Relaxed point defects in BaSrAlNbO6 (F-43m)

Each is one defect in a periodic cell, named by the atoms that it adds and removes. Nearby atoms may have rearranged, and its site needn't be the most stable one. Unless it was free, the lattice is the bulk crystal's, which may come from another functional.

One interstitial Co atom (Al6Ba6CoNb6O36Sr6, charge +3, atomic moments summing to 1.9 μB), loosely relaxed in r2SCAN:
61
Lattice="3.943 7.886 3.943 -7.886 3.943 3.943 -3.943 -3.943 7.886" pbc="T T T"
Sr -1.967 1.978 2.616
Al -7.848 3.919 3.932
O -5.986 4.004 3.927
O 0.044 5.883 3.922
O -2.007 -0.033 4.001
O -3.975 1.942 3.994
O 0.036 2 3.999
Al 0.027 3.944 3.959
Nb -3.995 3.999 3.961
O -1.927 3.989 4.004
Sr -5.93 1.971 5.846
O -3.976 7.926 5.838
O -3.992 -0.031 5.899
Ba -1.961 1.977 5.937
O -7.879 3.937 5.895
O 0.033 3.944 5.856
Ba -5.944 5.914 5.928
Sr -2.013 5.873 5.88
Ba 1.997 5.93 5.919
O 0.034 7.918 5.915
O -3.993 3.928 5.952
O -2.022 3.898 7.815
Nb 0.045 3.904 7.839
O -3.985 5.891 7.803
O 0.028 5.948 7.81
Nb -3.988 7.933 7.829
O -1.942 7.922 7.802
O -3.98 9.94 7.847
O -4.11 -2.032 7.914
O -5.986 -0.164 7.913
O -1.949 -0.036 7.865
Nb -3.856 0.097 7.883
O -7.844 1.896 7.883
O -3.994 2.006 7.879
Nb -7.834 3.894 7.912
O -5.864 3.935 7.919
Al -3.972 3.95 7.851
O -5.965 7.914 7.858
Al -0.007 7.884 7.87
Co -5.92 -1.975 7.983
Ba -1.98 5.914 9.395
O -7.895 0.004 9.834
Sr -9.86 1.964 9.793
Sr -1.916 2.021 9.832
O -3.919 3.962 9.822
Sr -5.917 5.931 9.785
O -3.96 -0.006 9.883
Ba -5.937 1.932 9.862
O -7.879 3.912 9.913
O -0.009 3.974 9.865
O -3.918 7.882 9.859
Nb -4.04 3.848 11.82
Al -7.888 3.945 11.818
O -5.947 3.971 11.814
O -1.903 4.1 11.832
O -7.894 5.86 11.809
O -3.787 5.979 11.832
O -5.845 7.842 11.796
Al -3.979 7.917 11.807
O -7.87 2.033 11.858
Ba -5.903 5.936 13.796

One interstitial Co atom (Al6Ba6CoNb6O36Sr6, charge +1), loosely relaxed in r2SCAN:
61
Lattice="3.943 7.886 3.943 -7.886 3.943 3.943 -3.943 -3.943 7.886" pbc="T T T"
Sr -1.965 1.981 2.5
O -5.98 3.97 3.935
O 0.032 5.905 3.934
O -2.006 -0.025 3.997
O -3.967 1.942 3.99
O 0.03 1.999 4
Nb -3.989 3.988 3.966
O -1.935 3.985 4.008
Al 0.017 3.964 3.96
O -3.973 7.927 5.835
O -3.988 -0.031 5.869
Sr -5.913 1.945 5.881
O -7.87 3.922 5.903
O 0.032 3.945 5.85
Ba -5.948 5.918 5.92
Sr -1.971 5.919 5.861
Ba 1.983 5.942 5.91
O 0.042 7.927 5.942
Ba -1.982 1.954 5.952
O -3.991 3.925 5.961
O -2.014 3.895 7.818
Nb 0.037 3.91 7.841
O -3.988 5.89 7.812
O 0.023 5.949 7.812
Nb -3.981 7.926 7.833
O -1.941 7.916 7.805
O -3.961 9.928 7.847
O -3.993 -2.059 7.884
O -6.011 -0.042 7.884
Nb -3.962 -0.011 7.888
O -1.967 -0.023 7.873
O -7.873 1.908 7.894
O -3.981 1.982 7.879
Nb -7.844 3.902 7.912
O -5.866 3.931 7.915
Al -3.965 3.923 7.857
O -5.968 7.918 7.854
Al -0.004 7.886 7.875
Al -3.921 11.809 7.871
Co -5.909 -1.96 7.978
Ba -1.986 5.907 9.469
O -7.904 0.018 9.846
Sr -9.882 1.982 9.827
Sr -1.981 1.992 9.815
O -3.92 3.956 9.797
O 0.013 3.952 9.849
Sr -5.898 5.913 9.816
O -3.938 7.908 9.846
O -3.973 -0.016 9.909
Ba -5.904 1.955 9.877
O -7.879 3.91 9.918
Al -7.889 3.946 11.821
O -5.924 3.963 11.824
Nb -3.936 3.954 11.821
O -1.881 4.004 11.813
O -7.877 5.861 11.797
O -3.888 6.006 11.806
O -5.851 7.866 11.797
Al -3.967 7.912 11.815
O -7.879 2.031 11.862
Ba -5.894 5.923 13.79

One interstitial Co atom (Al6Ba6CoNb6O36Sr6, charge +2, atomic moments summing to 1 μB), loosely relaxed in r2SCAN:
61
Lattice="3.943 7.886 3.943 -7.886 3.943 3.943 -3.943 -3.943 7.886" pbc="T T T"
Sr -1.964 1.986 2.562
O -5.99 3.994 3.93
O 0.029 5.89 3.931
O -2.007 -0.023 3.994
O -3.972 1.943 3.989
O 0.032 2.001 3.998
Nb -3.999 3.996 3.966
O -1.933 3.985 4.007
Al 0.023 3.952 3.96
O -3.976 7.928 5.836
O -3.983 -0.031 5.883
Sr -5.925 1.952 5.861
Ba -1.969 1.967 5.943
O -7.873 3.924 5.904
O 0.034 3.944 5.853
Ba -5.954 5.922 5.918
Sr -1.997 5.893 5.871
Ba 1.993 5.933 5.914
O 0.039 7.92 5.927
O -3.997 3.924 5.958
O -2.016 3.897 7.816
Nb 0.049 3.908 7.84
O -3.985 5.889 7.804
O 0.029 5.948 7.811
Nb -3.985 7.928 7.83
O -1.939 7.916 7.802
O -3.959 9.932 7.847
O -4.086 -2.048 7.906
O -5.988 -0.07 7.897
O -1.966 -0.032 7.868
Nb -3.917 0.059 7.885
O -7.865 1.902 7.891
O -3.983 1.997 7.88
Nb -7.838 3.898 7.914
O -5.866 3.932 7.915
Al -3.969 3.943 7.853
O -5.965 7.917 7.856
Al -0.005 7.885 7.871
Al -3.927 11.806 7.872
Co -5.922 -1.975 7.993
Ba -1.982 5.91 9.427
O -7.901 0.016 9.846
Sr -9.874 1.979 9.813
Sr -1.938 2.015 9.829
O -3.925 3.96 9.806
Sr -5.902 5.917 9.805
O -3.927 7.896 9.848
O -3.965 -0.006 9.898
Ba -5.924 1.945 9.872
O -7.88 3.911 9.918
O 0.008 3.965 9.853
Al -7.888 3.946 11.821
Nb -3.98 3.887 11.817
O -5.929 3.97 11.819
O -1.901 4.006 11.815
O -7.891 5.86 11.804
O -3.815 5.995 11.822
O -5.841 7.848 11.793
Al -3.959 7.915 11.81
O -7.873 2.033 11.863
Ba -5.893 5.926 13.785

One interstitial Co atom (Al6Ba6CoNb6O36Sr6, charge +4, atomic moments summing to 2.8 μB), loosely relaxed in r2SCAN:
61
Lattice="3.943 7.886 3.943 -7.886 3.943 3.943 -3.943 -3.943 7.886" pbc="T T T"
Sr -1.964 1.973 2.595
Al -7.829 3.901 3.937
O -5.98 4.012 3.917
O 0.045 5.876 3.928
O -2.005 -0.031 3.997
O -3.971 1.946 3.986
O 0.034 2.002 3.993
Al 0.03 3.94 3.954
Nb -3.989 3.992 3.969
O -1.927 3.989 3.996
Sr -5.929 1.973 5.84
O -3.975 7.918 5.838
O -3.995 -0.031 5.904
Ba -1.964 1.981 5.928
O -7.881 3.94 5.883
O -3.992 3.934 5.949
O 0.034 3.938 5.856
Ba -5.949 5.915 5.927
Sr -2.018 5.867 5.891
Ba 1.997 5.929 5.925
O 0.029 7.91 5.913
O -2.022 3.897 7.816
Nb 0.036 3.912 7.829
O -3.987 5.889 7.802
O 0.031 5.944 7.817
Nb -3.985 7.924 7.832
O -1.943 7.925 7.807
O -3.986 9.935 7.849
O -4.137 -2.024 7.917
O -5.981 -0.196 7.925
O -1.942 -0.035 7.861
Nb -3.835 0.12 7.883
O -7.836 1.898 7.881
O -3.995 2.014 7.873
Nb -7.833 3.902 7.908
O -5.865 3.937 7.916
Al -3.973 3.956 7.852
O -5.961 7.913 7.862
Al -0.007 7.884 7.869
Co -5.919 -1.979 7.983
Ba -1.986 5.919 9.387
O -7.891 0.009 9.816
Sr -9.865 1.973 9.786
Sr -1.919 2.021 9.837
O -3.914 3.967 9.834
Sr -5.912 5.932 9.775
O -3.954 -0.001 9.874
Ba -5.925 1.935 9.854
O -7.876 3.922 9.911
O -0.023 3.969 9.887
O -3.915 7.871 9.877
O -7.871 2.033 11.842
Nb -4.063 3.825 11.823
Al -7.888 3.946 11.817
O -5.954 3.973 11.815
O -1.911 4.127 11.845
O -7.898 5.862 11.821
O -5.853 7.835 11.806
Al -4 7.933 11.806
O -3.757 5.971 11.857
Ba -5.898 5.925 13.805
